Relaxed structures from a DFT study of randomly placed Ta vacancies in Ta2Si (I4/mcm); 6.2 per 100 lattice sites, or 9% of the Ta sites

They can include metastable forms, forms that only their symmetry keeps from distorting, and reference structures, such as a clean host or a free molecule. Many lattices were held, and may come from another functional. Learned potentials proposed many of the starting structures, and made any amorphous part.

A periodic cell (70 Si and 127 Ta atoms), relaxed in PBEsol with the lattice free:
197
Lattice="-3.0312 -3.0454 -12.5058 -3.0401 -15.2371 2.506 -15.2059 3.0496 2.5126" pbc="T T T"
Si -6.068 -6.1 -11.26
Si -3.075 -2.966 -11.299
Si -9.086 -3.035 -11.241
Ta -5.259 -14.302 -9.986
Ta -8.158 -13.097 -9.959
Ta -10.108 -11.173 -10.038
Ta -11.127 -8.18 -9.957
Ta -5.228 -8.232 -10.048
Ta -8.128 -7.035 -9.987
Ta -10.052 -5.089 -9.983
Ta -3.993 -5.098 -10.026
Ta -13.131 -4.008 -10.027
Ta -7.031 -4.022 -9.991
Ta -11.15 -2.051 -9.966
Ta -5.064 -2.094 -9.959
Ta -14.191 -0.99 -9.983
Si -8.96 -15.253 -8.756
Si -12.134 -12.19 -8.753
Si -6.058 -11.954 -8.752
Si -8.939 -9.182 -8.792
Si -18.282 -6.113 -8.753
Si -15.206 -3.058 -8.758
Si -15.231 -9.127 -8.748
Si -12.142 -6.092 -8.747
Si -6.086 -6.085 -8.745
Si -2.965 -2.963 -8.719
Si -9.095 -2.94 -8.711
Ta -3.965 -6.981 -7.655
Ta -5.146 -16.187 -7.555
Ta -11.114 -16.159 -7.507
Ta -19.197 -14.289 -7.515
Ta -13.116 -14.261 -7.5
Ta -6.965 -14.153 -7.483
Ta -16.208 -13.186 -7.488
Ta -10.107 -13.222 -7.468
Ta -8.204 -11.252 -7.464
Ta -14.222 -11.195 -7.502
Ta -17.281 -10.138 -7.501
Ta -11.122 -10.097 -7.493
Ta -19.156 -8.218 -7.512
Ta -13.143 -8.162 -7.474
Ta -6.929 -8.203 -7.477
Ta -10.06 -7.098 -7.496
Ta -16.225 -7.044 -7.492
Ta -14.217 -5.12 -7.5
Ta -8.122 -5.079 -7.467
Ta -17.267 -4.079 -7.495
Ta -5.036 -4.053 -7.451
Ta -11.147 -4.029 -7.482
Ta -13.147 -2.068 -7.461
Ta -6.932 -2.101 -7.52
Ta -16.199 -1 -7.516
Si -5.99 -12.008 -6.282
Si -2.988 -3.041 -6.258
Si -9.077 -2.929 -6.264
Si -12.09 -0.008 -6.265
Si -15.094 -15.261 -6.198
Si -8.974 -15.248 -6.21
Si -18.282 -12.208 -6.246
Si -12.152 -12.197 -6.24
Si -15.238 -9.128 -6.229
Si -9.041 -9.131 -6.238
Si -3.394 -9.067 -6.227
Si -5.912 -6.162 -6.184
Si -18.422 -6.149 -6.203
Si -12.147 -6.087 -6.238
Si -15.217 -3.066 -6.231
Ta -11.222 -14.374 -4.995
Ta -17.225 -14.302 -5.013
Ta -5.25 -14.314 -4.988
Ta -14.261 -13.099 -4.998
Ta -8.114 -13.097 -5.01
Ta -16.238 -11.2 -4.971
Ta -10.082 -11.204 -4.986
Ta -3.937 -11.248 -4.959
Ta -19.217 -10.163 -4.974
Ta -13.158 -10.124 -4.98
Ta -11.148 -8.158 -4.997
Ta -17.308 -8.113 -4.96
Ta -14.241 -7.059 -4.978
Ta -8.047 -7.064 -5.002
Ta -10.037 -5.109 -5.014
Ta -6.991 -4.075 -4.987
Ta -13.129 -4.027 -4.963
Ta -17.274 -2.057 -4.994
Ta -5.041 -2.078 -5.014
Ta -11.151 -2.043 -5.014
Ta -14.315 -0.878 -5.021
Ta -8.072 -0.918 -4.98
Ta -6.947 -10.012 -4.918
Ta -16.296 -5.167 -4.942
Si -8.997 -15.262 -3.789
Si -6.034 -12.187 -3.751
Si -3.235 -8.976 -3.755
Si -15.216 -3.047 -3.762
Si -9.08 -3.034 -3.76
Si -12.182 -0.007 -3.75
Si -18.339 -12.35 -3.692
Si -12.164 -12.22 -3.749
Si -15.264 -9.12 -3.711
Si -9.08 -9.126 -3.731
Si -5.851 -6.185 -3.727
Si -12.162 -6.105 -3.74
Si -3.016 -3.127 -3.738
Ta -17.288 -3.962 -2.558
Ta -13.124 -14.273 -2.474
Ta -6.988 -14.264 -2.493
Ta -16.165 -13.154 -2.48
Ta -10.099 -13.214 -2.524
Ta -3.905 -13.127 -2.514
Ta -14.227 -11.18 -2.477
Ta -8.129 -11.211 -2.489
Ta -17.346 -10.22 -2.485
Ta -11.165 -10.136 -2.505
Ta -5.177 -10.132 -2.458
Ta -13.182 -8.184 -2.468
Ta -10.084 -7.055 -2.499
Ta -16.359 -7.024 -2.474
Ta -2.27 -5.286 -2.471
Ta -14.302 -5.126 -2.498
Ta -8.101 -5.126 -2.516
Ta -11.176 -4.034 -2.503
Ta -5.106 -3.988 -2.547
Ta -13.17 -2.062 -2.5
Ta -7.046 -2.066 -2.48
Ta -16.142 -0.973 -2.521
Ta -10.111 -0.971 -2.481
Ta -14.233 0.96 -2.477
Ta -5.122 -16.272 -2.402
Ta -7.073 -8.123 -2.41
Si -18.357 -12.324 -1.267
Si -3.067 -9.115 -1.335
Si -6.057 -6.085 -1.258
Si -3.021 -2.984 -1.33
Si -5.955 -0.005 -1.28
Si -8.976 -15.26 -1.211
Si -12.143 -12.192 -1.235
Si -6.026 -12.216 -1.229
Si -15.372 -9.092 -1.213
Si -9.101 -9.063 -1.2
Si -12.164 -6.092 -1.249
Si -9.12 -3.074 -1.247
Si -15.23 -2.937 -1.21
Si -12.254 -0.046 -1.2
Ta -16.2 -5.066 -0.055
Ta -5.229 -14.399 -0.041
Ta -11.117 -14.283 0.006
Ta -14.214 -13.196 0.02
Ta -8.13 -13.076 0.012
Ta -16.213 -11.274 0.001
Ta -10.078 -11.166 0.013
Ta -3.961 -11.169 -0.013
Ta -13.213 -10.117 0.003
Ta -7.019 -10.139 0.03
Ta -11.252 -8.185 0.009
Ta -5.109 -8.135 0.001
Ta -2.083 -7.084 -0.033
Ta -14.253 -7.045 0.007
Ta -9.988 -5.241 0.009
Ta -4.006 -5.104 -0.007
Ta -1.015 -4.058 0.012
Ta -13.166 -4.034 -0.016
Ta -7.038 -3.975 -0.004
Ta -11.162 -2.079 0.025
Ta -5.068 -2.063 -0.028
Ta -8.123 -0.967 0
Ta -2.075 -1 -0.008
Ta -15.983 0.816 0.024
Ta -10.14 0.951 0.015
Si -15.339 -9.109 1.215
Si -9.104 -9.059 1.233
Si -6.077 -6.085 1.239
Si -15.231 -2.962 1.203
Si -12.272 -0.022 1.233
Si -18.274 -12.218 1.281
Si -12.153 -12.203 1.254
Si -5.905 -12.249 1.299
Si -3.101 -9.034 1.312
Si -12.166 -6.092 1.251
Si -9.097 -3.077 1.266
Ta -7.031 -14.239 2.542
Ta -10.095 -13.184 2.515
Ta -16.182 -13.125 2.518
Ta -14.224 -11.186 2.499
Ta -8.091 -11.232 2.481
Ta -17.307 -10.13 2.503
Ta -11.179 -10.141 2.518
Ta -13.178 -8.182 2.494
Ta -16.279 -7.102 2.529
Ta -10.109 -7.058 2.522
Ta -14.283 -5.125 2.473
Ta -11.186 -4.033 2.494
Ta -13.184 -2.068 2.48
Ta -14.269 1.011 2.524
Si -12.165 -12.204 3.766
Si -18.328 -12.124 3.776
Si -15.266 -9.14 3.764

A periodic cell (70 Si and 127 Ta atoms), relaxed in PBEsol with the lattice free:
197
Lattice="6.0962 -12.1907 4.9989 12.1623 6.0758 -5.01 3.0251 9.1407 12.52" pbc="T T T"
Si 12.185 6.063 -3.769
Ta 13.193 2.055 -2.512
Ta 11.205 4.019 -2.484
Si 12.181 -0.001 -1.267
Si 9.121 3.01 -1.262
Si 12.183 6.087 -1.222
Ta 17.291 -4.061 -0.017
Ta 13.163 -2.084 -0.012
Ta 10.118 -0.988 0.007
Ta 16.192 -0.991 -0.014
Ta 2.176 0.848 -0.008
Ta 8.115 0.936 -0.022
Ta 14.246 1.031 -0.015
Ta 5.133 2.042 -0.013
Ta 11.206 2.032 0.019
Ta 7.063 4.031 0.004
Ta 13.099 4.001 0.007
Ta 10.085 5.091 -0.015
Ta 11.192 8.151 0.019
Si 12.151 -6.091 1.23
Si 15.207 -3.057 1.25
Si 3.096 -2.899 1.196
Si 6.048 -0.106 1.2
Si 9.113 3.033 1.249
Si 15.261 3.161 1.208
Si 9.135 -3.035 1.257
Si 12.159 -0.097 1.278
Si 12.073 6.113 1.301
Ta 11.186 -8.164 2.487
Ta 8.16 -7.109 2.458
Ta 14.222 -7.108 2.478
Ta 10.099 -5.156 2.495
Ta 3.966 -5.05 2.512
Ta 16.209 -5.126 2.496
Ta 7.043 -3.98 2.494
Ta 13.041 -3.917 2.496
Ta 5.13 -2.061 2.533
Ta 17.287 -2.101 2.494
Ta 2.051 -0.952 2.493
Ta 8.096 -0.994 2.501
Ta 14.305 -0.959 2.511
Ta 4.05 0.959 2.466
Ta 10.047 0.952 2.509
Ta 16.194 1.006 2.464
Ta 7.042 2.039 2.478
Ta 13.148 2.015 2.491
Ta 1.024 2.061 2.546
Ta 5.12 4.021 2.466
Ta 11.194 3.971 2.517
Ta 14.186 5.116 2.51
Ta 8.244 5.205 2.519
Ta 13.237 8.163 2.476
Si 6.086 -6.069 3.735
Si 12.166 -6.075 3.742
Si 15.205 -3.063 3.749
Si 9.121 -3.044 3.734
Si 12.146 -0.095 3.717
Si 15.192 3.05 3.743
Si 6.093 6.057 3.747
Si 9.146 -9.173 3.75
Si 3.098 -2.915 3.8
Si 6.04 0.005 3.813
Si 3.21 2.955 3.84
Si 9.094 3.049 3.755
Si 12.167 6.123 3.757
Si 15.264 9.05 3.781
Ta 6.977 3.925 4.945
Ta 7.079 -8.155 5.003
Ta 10.115 -7.095 5.005
Ta 8.169 -5.179 4.995
Ta 14.228 -5.12 4.965
Ta 5.228 -3.951 4.999
Ta 11.16 -4.012 5.023
Ta 19.332 -2.167 5.005
Ta 13.17 -2.077 5.02
Ta 10.101 -1.005 4.955
Ta 16.182 -1.022 5.021
Ta 2.148 0.865 5.033
Ta 8.139 0.949 5.023
Ta 14.227 0.984 5.01
Ta 17.273 2.049 5.006
Ta 11.185 2.05 4.989
Ta 13.136 3.986 5.03
Ta 10.115 5.128 5.028
Ta 3.946 5.197 4.99
Ta 16.09 5.171 4.964
Ta 8.112 7.045 5.043
Ta 11.164 8.159 4.979
Ta 13.181 10.075 5.035
Si 9.146 -9.192 6.248
Si 8.991 -3.026 6.192
Si 5.993 0.069 6.206
Si 12.299 6.128 6.221
Si 6.1 -6.084 6.263
Si 12.185 -6.089 6.251
Si 15.241 -3.16 6.295
Si 12.155 -0.008 6.25
Si 18.296 -0.04 6.251
Si 3.323 3.022 6.272
Si 9.067 3.035 6.254
Si 15.212 3.068 6.258
Si 6.019 5.951 6.291
Si 15.219 9.031 6.305
Si 9.086 9.123 6.257
Si 12.243 12.122 6.281
Ta 8.073 -0.988 7.441
Ta 8.164 -7.135 7.529
Ta 10.092 -5.084 7.519
Ta 7.042 -4.02 7.534
Ta 13.076 -4.01 7.497
Ta 11.144 -2.074 7.467
Ta 17.314 -2.1 7.513
Ta 14.223 -1.022 7.513
Ta 10.053 0.953 7.489
Ta 16.184 0.957 7.49
Ta 13.143 2.052 7.508
Ta 17.298 3.948 7.498
Ta 11.158 4.045 7.503
Ta 2.092 5.061 7.514
Ta 8.165 5.112 7.507
Ta 10.121 7.059 7.49
Ta 6.913 8.205 7.479
Ta 13.081 8.199 7.499
Ta 11.147 10.091 7.528
Ta 5.099 -2.015 7.573
Ta 3.975 0.9 7.592
Ta 6.96 2.15 7.589
Ta 14.347 5.168 7.557
Si 15.236 -3.165 8.714
Si 5.989 5.994 8.71
Si 18.113 6.116 8.725
Si 9.072 9.132 8.745
Si 15.214 9.112 8.699
Si 12.246 12.146 8.729
Si 6.099 -6.123 8.774
Si 9.161 -2.917 8.793
Si 12.044 -0.057 8.789
Si 6.11 0.023 8.777
Si 18.267 -0.031 8.758
Si 9.09 3.007 8.769
Si 15.208 3.017 8.765
Si 12.171 6.11 8.756
Ta 8.065 7.075 9.924
Ta 8.16 -5.02 9.987
Ta 11.231 -4.094 9.982
Ta 7.051 -2.051 10.042
Ta 13.184 -2.093 9.966
Ta 16.159 -0.99 9.996
Ta 8.251 0.844 10.011
Ta 14.152 0.942 9.992
Ta 20.341 0.96 9.985
Ta 17.262 2.026 10.019
Ta 5.173 2.094 10.008
Ta 11.201 2.072 10.031
Ta 19.257 4.003 9.981
Ta 13.148 4.051 9.976
Ta 3.991 5.041 10.02
Ta 10.05 5.123 9.97
Ta 16.155 5.081 10.022
Ta 14.206 7.07 10.042
Ta 5.087 8.143 9.997
Ta 17.244 8.136 10.011
Ta 7.038 10.102 10.01
Ta 13.152 10.104 9.98
Ta 10.076 11.194 10.005
Ta 7.026 4.047 10.058
Ta 11.134 8.163 10.058
Si 9.272 -2.858 11.249
Si 11.991 -0.169 11.249
Si 18.246 6.064 11.247
Si 5.969 0.041 11.277
Si 15.173 3.005 11.263
Si 9.107 3.056 11.255
Si 12.034 6.11 11.311
Si 6.08 6.205 11.309
Si 9.03 9.023 11.308
Ta 10.052 -5.099 12.465
Ta 7.133 -4.021 12.519
Ta 14.234 -0.96 12.477
Ta 8.046 -0.915 12.549
Ta 16.222 0.948 12.515
Ta 10.059 1.028 12.544
Ta 13.116 1.972 12.503
Ta 7.053 2.082 12.497
Ta 19.195 2.098 12.493
Ta 11.195 3.96 12.514
Ta 17.234 4.034 12.533
Ta 5.165 4.094 12.55
Ta 14.184 5.113 12.491
Ta 8.25 5.23 12.504
Ta 3.826 6.903 12.532
Si 9.235 -2.976 13.698
Si 12.102 -0.137 13.703
Si 9.082 3.103 13.772
Ta 8.13 0.974 15.011
Ta 10.102 -1 15.061
Si 9.148 -3.096 16.273

A periodic cell (70 Si and 127 Ta atoms), relaxed in PBEsol with the lattice free:
197
Lattice="6.0836 6.0871 -10.0081 12.178 -6.0941 5.0064 -3.0404 -15.228 -7.5114" pbc="T T T"
Si 3.158 -9.226 -16.312
Ta 8.124 -11.262 -15.071
Ta 3.981 -7.132 -15.02
Ta 5.085 -10.141 -14.885
Si 6.053 -6.139 -13.764
Si 6.116 -12.209 -13.69
Si 3.01 -9.243 -13.69
Si 9.119 -9.208 -13.749
Ta 11.205 -14.256 -12.504
Ta 10.018 -11.367 -12.505
Ta 7.049 -10.115 -12.467
Ta 5.073 -8.188 -12.465
Ta 2.127 -7.099 -12.483
Ta 8.142 -7.11 -12.53
Ta 3.993 -5.073 -12.478
Ta 7.063 -4.057 -12.528
Ta 5.16 -2.115 -12.515
Si 6.169 -12.282 -11.29
Si 12.201 -12.184 -11.266
Si 2.994 -9.254 -11.284
Si 9.145 -9.168 -11.252
Si -0.067 -11.996 -11.212
Si 6.074 -6.092 -11.249
Si 9.037 -3.029 -11.232
Si 6.103 -0.093 -11.206
Ta 5.098 -10.192 -10.065
Ta 5.214 2.145 -10.093
Ta 13.184 -14.277 -10.021
Ta 10.16 -13.162 -9.964
Ta 4.016 -13.148 -10.04
Ta 2.079 -11.238 -9.984
Ta 8.248 -11.197 -9.961
Ta 14.259 -11.197 -9.97
Ta 11.221 -10.15 -10.027
Ta 0.902 -8.256 -9.954
Ta 7.063 -8.177 -9.979
Ta 13.169 -8.154 -9.997
Ta 3.984 -7.06 -10.015
Ta 10.139 -7.058 -10.013
Ta 8.191 -5.182 -10.029
Ta 2.05 -5.085 -10.003
Ta 11.134 -4.034 -9.983
Ta 5.163 -3.939 -10.008
Ta 3.969 -0.964 -10.006
Ta 10.124 -0.984 -10.002
Ta 8.159 0.93 -9.963
Si 3.026 -15.214 -8.775
Si 9.172 -15.192 -8.779
Si 6.166 -12.312 -8.83
Si -0.067 -12.194 -8.763
Si 3.036 -9.158 -8.773
Si 9.024 -3.04 -8.784
Si 8.98 3.121 -8.786
Si 12.171 -12.281 -8.713
Si 15.196 -9.06 -8.718
Si 9.137 -9.046 -8.729
Si 6.166 -6.106 -8.744
Si 12.261 -6.101 -8.725
Si 2.961 -3.054 -8.731
Si 5.981 0.036 -8.741
Ta 10.098 -17.362 -7.592
Ta 12.919 -16.01 -7.551
Ta 7.061 -10.16 -7.552
Ta 2.057 -7.087 -7.55
Ta 8.084 -0.961 -7.554
Ta 5.135 -14.311 -7.515
Ta 8.201 -13.196 -7.511
Ta 2.117 -13.148 -7.51
Ta 4.077 -11.196 -7.518
Ta 10.097 -11.154 -7.48
Ta 0.97 -10.158 -7.474
Ta 13.141 -10.207 -7.484
Ta 5.104 -8.177 -7.533
Ta 11.278 -8.191 -7.524
Ta 10.053 -5.217 -7.519
Ta 16.125 -5.196 -7.492
Ta 4.061 -5.133 -7.54
Ta 6.994 -3.959 -7.5
Ta 13.129 -3.964 -7.499
Ta 5.057 -2.09 -7.522
Ta 11.183 -2.064 -7.499
Ta 14.216 -0.997 -7.507
Ta 10.094 1.023 -7.51
Ta 7.02 2.104 -7.467
Ta 5.102 4.048 -7.489
Ta 7.192 -16.174 -7.43
Si 3.035 -15.255 -6.263
Si 9.402 -15.267 -6.282
Si -0.032 -12.329 -6.297
Si 12.139 -12.332 -6.272
Si 6.12 -12.226 -6.269
Si 3.051 -9.14 -6.261
Si 9.124 -9.021 -6.296
Si 15.197 -9.049 -6.282
Si 6.167 -6.115 -6.296
Si 12.253 -6.114 -6.303
Si 2.936 -3.065 -6.314
Si 9.102 -3.075 -6.292
Si 5.918 0.076 -6.302
Si 15.219 -3.052 -6.236
Si 12.127 0.112 -6.217
Ta 10.062 -1.016 -5.077
Ta 8.1 0.908 -5.078
Ta 10.014 -19.212 -5.02
Ta 5.106 -16.202 -4.967
Ta 0.961 -14.317 -4.996
Ta 7.174 -14.325 -5.034
Ta 4.03 -13.197 -5.011
Ta 10.077 -13.145 -4.984
Ta 2.036 -11.212 -5.015
Ta 8.19 -11.183 -5.03
Ta -0.975 -10.163 -5.008
Ta 5.138 -10.132 -4.991
Ta 11.237 -10.117 -5.033
Ta 0.968 -8.135 -5.027
Ta 7.096 -8.136 -5.018
Ta 13.172 -8.141 -5.015
Ta 4.024 -7.048 -5.014
Ta 10.149 -7.04 -4.983
Ta 2.045 -5.103 -5.013
Ta 8.156 -5.105 -5.002
Ta 14.247 -5.114 -5.006
Ta 5.082 -4.007 -5.025
Ta 11.182 -4.049 -5.025
Ta 7.066 -2.02 -5
Ta 13.15 -2.01 -4.988
Ta 4.005 -1.007 -4.993
Ta 16.161 -0.952 -4.991
Ta 5.183 2.194 -4.927
Si 6.194 -18.263 -3.767
Si 9.27 -15.357 -3.841
Si 6.121 -12.235 -3.774
Si 3.043 -9.134 -3.765
Si 9.182 -9.128 -3.771
Si 6.075 -6.08 -3.761
Si 9.126 -3.019 -3.754
Si 6.072 0.01 -3.754
Si 12.02 0.148 -3.754
Si 12.198 -12.119 -3.742
Si -0.02 -6.098 -3.744
Si 12.213 -6.105 -3.734
Si 15.294 -3.149 -3.723
Si 3.023 -3.049 -3.743
Ta 7.143 -16.201 -2.565
Ta 3.985 1.031 -2.554
Ta 8.19 -19.298 -2.457
Ta 5.125 -14.286 -2.477
Ta 11.228 -14.211 -2.478
Ta 8.163 -13.232 -2.519
Ta 4.049 -11.194 -2.516
Ta 10.058 -11.239 -2.525
Ta 7.088 -10.12 -2.524
Ta 11.328 -8.268 -2.5
Ta 5.098 -8.169 -2.498
Ta 2.048 -7.077 -2.491
Ta 8.144 -7.084 -2.511
Ta 14.41 -6.893 -2.489
Ta 4.013 -5.091 -2.507
Ta 10.12 -5.098 -2.486
Ta 0.947 -4.059 -2.504
Ta 7.072 -4.01 -2.509
Ta 13.114 -3.983 -2.523
Ta 5.069 -2.068 -2.46
Ta 11.204 -2.048 -2.536
Ta 2.054 -0.973 -2.529
Ta 14.216 -1.019 -2.55
Ta 8.252 -0.84 -2.491
Ta 10.102 -17.34 -2.45
Si 6.111 -12.174 -1.257
Si 12.209 -12.068 -1.301
Si 9.161 -9.145 -1.269
Si 12.23 -6.093 -1.264
Si 15.28 -3.116 -1.253
Si 9.157 -15.243 -1.248
Si 6.083 -6.071 -1.25
Si 2.894 -2.995 -1.193
Si 9.154 -2.979 -1.246
Ta 10.152 -13.175 -0.017
Ta 8.178 -11.202 -0.01
Ta 11.196 -10.11 0.03
Ta 7.066 -8.162 -0.007
Ta 13.171 -8.124 0.004
Ta 10.122 -7.08 -0.037
Ta 8.146 -5.057 0.003
Ta 5.023 -3.994 0
Ta 11.21 -4.036 -0.016
Ta 7.075 -2.074 -0.017
Ta 3.94 -0.866 -0.002
Ta 14.253 -5.087 0.075
Si 9.136 -9.144 1.26
Si 6.083 -6.06 1.26
Si 12.15 -6.088 1.265
Si 9.242 -2.994 1.291
Ta 11.199 -8.157 2.529
Ta 10.074 -5.18 2.512
Ta 7.114 -3.98 2.493
Si 12.259 -6.112 3.797
